Relaxed structures: P42/nmc ZrO2(001) on Immm K2PtS2(001)

2 cells of ZrO2(001) on 1 of K2PtS2(001), with [100] along [100]; the film is strained by +0.4% and −1.9% in the plane and +0.5% along its normal. The learned potential PET-MAD placed the film on the substrate, for up to three pairs of terminations. DFT then relaxed up to 6 Å on each side of the interface, with the rest of the substrate held and the rest of the film rigid, and the same atoms of each slab alone.

The interface (10 K, 28 O, 5 Pt, 10 S and 14 Zr atoms), relaxed in r2SCAN+rVV10:
67
Lattice="3.6101 0 0 0 7.0572 0 0 0 56" pbc="T T F"
K 1.807 3.534 7.008
Pt 1.801 0.002 8.527
S 3.606 1.531 8.532
S 3.606 5.529 8.535
K 1.799 3.529 10.421
K 0.001 0 11.416
S 1.805 1.993 13.236
Pt 0 3.529 13.236
S 1.805 5.064 13.236
K 0 0 15.027
K 1.805 3.529 16.099
Pt 1.805 0 17.89
S 0 1.536 17.89
S 0 5.522 17.89
K 1.805 3.529 19.681
K 0 0 20.752
S 1.805 1.993 22.543
Pt 0 3.529 22.543
S 1.805 5.064 22.543
K 3.605 0 24.407
K 1.792 3.537 25.404
Pt 1.786 0.002 27.293
S 3.589 1.524 27.264
S 3.593 5.539 27.312
K 1.78 3.517 28.827
O 1.39 1.903 31.119
O 2.125 5.07 31.139
Zr 3.162 1.756 32.035
Zr 0.364 5.22 32.068
O 3.512 7.013 32.899
O 3.546 3.488 33.045
O 1.896 1.716 33.813
O 1.692 5.263 33.83
Zr 2.135 3.497 34.796
Zr 2.155 7.009 34.784
O 0.311 3.487 35.795
O 0.326 7.023 35.765
O 2.14 1.721 36.374
O 2.149 5.26 36.37
Zr 0.339 1.724 37.383
Zr 0.339 5.253 37.383
O 0.34 3.489 38.444
O 0.34 7.017 38.444
O 2.144 1.725 38.953
O 2.144 5.253 38.953
Zr 2.144 3.489 40.015
Zr 2.144 7.017 40.015
O 0.339 3.489 41.048
O 0.339 7.017 41.048
O 2.144 1.724 41.576
O 2.144 5.253 41.576
Zr 0.339 1.724 42.61
Zr 0.339 5.253 42.61
O 0.339 3.489 43.643
O 0.339 7.018 43.643
O 2.139 1.726 44.228
O 2.139 5.254 44.228
Zr 2.125 3.49 45.258
Zr 2.125 7.019 45.258
O 0.322 3.496 46.223
O 0.322 7.024 46.223
O 2.128 1.732 46.948
O 2.128 5.261 46.948
Zr 0.322 1.729 47.881
Zr 0.322 5.257 47.881
O 0.32 3.494 48.859
O 0.32 7.023 48.859

The strained slab of P42/nmc ZrO2(001) alone (28 O and 14 Zr atoms), relaxed in r2SCAN+rVV10:
42
Lattice="3.6101 0 0 0 7.0572 0 0 0 32" pbc="T T F"
O 1.331 5.246 7.133
O 2.092 1.718 7.156
Zr 3.106 5.246 8.041
Zr 0.33 1.718 8.079
O 3.485 3.481 8.989
O 3.484 7.012 8.989
O 1.867 5.246 9.838
O 1.656 1.718 9.857
Zr 2.131 3.473 10.806
Zr 2.131 7.019 10.806
O 0.304 3.488 11.797
O 0.304 7.007 11.797
O 2.138 1.719 12.388
O 2.128 5.248 12.394
Zr 0.329 1.719 13.4
Zr 0.329 5.248 13.4
O 0.329 3.484 14.461
O 0.329 7.012 14.461
O 2.134 1.719 14.97
O 2.134 5.248 14.97
Zr 2.134 3.484 16.032
Zr 2.134 7.012 16.032
O 0.329 3.484 17.065
O 0.329 7.012 17.065
O 2.134 1.719 17.593
O 2.134 5.248 17.593
Zr 0.329 1.719 18.627
Zr 0.329 5.248 18.627
O 0.328 3.484 19.66
O 0.328 7.013 19.66
O 2.128 1.721 20.245
O 2.128 5.249 20.245
Zr 2.114 3.485 21.275
Zr 2.114 7.014 21.275
O 0.311 3.491 22.24
O 0.311 7.019 22.24
O 2.117 1.727 22.965
O 2.117 5.256 22.965
Zr 0.311 1.724 23.898
Zr 0.311 5.252 23.898
O 0.31 3.489 24.876
O 0.31 7.018 24.876
